Relaxed surfaces of BaNa2Li2Bi2 (R-3m)

Miller indices refer to the conventional cell with roughly a = 4.9 Å, c = 27.3 Å. A slab's termination, or an adsorbate's site, needn't be the most stable one. Unless it was free, the lattice is the bulk crystal's, which may come from another functional.

A (0001) slab (2 Ba, 4 Bi, 4 Li and 4 Na atoms), relaxed in r2SCAN+rVV10:
14
Lattice="5.0134 0 0 -2.5067 4.3417 0 0 0 32.9616" pbc="T T F"
Na 0 0 7.957
Li 0 2.894 9.337
Bi 2.507 1.447 9.452
Ba 0 0 11.764
Bi 0 2.894 14.041
Li 2.507 1.447 14.2
Na 0 0 15.627
Na 0 2.894 17.335
Li 2.507 1.447 18.762
Bi 0 0 18.92
Ba 0 2.894 21.198
Bi 2.507 1.447 23.509
Li 0 0 23.624
Na 0 2.894 25.005
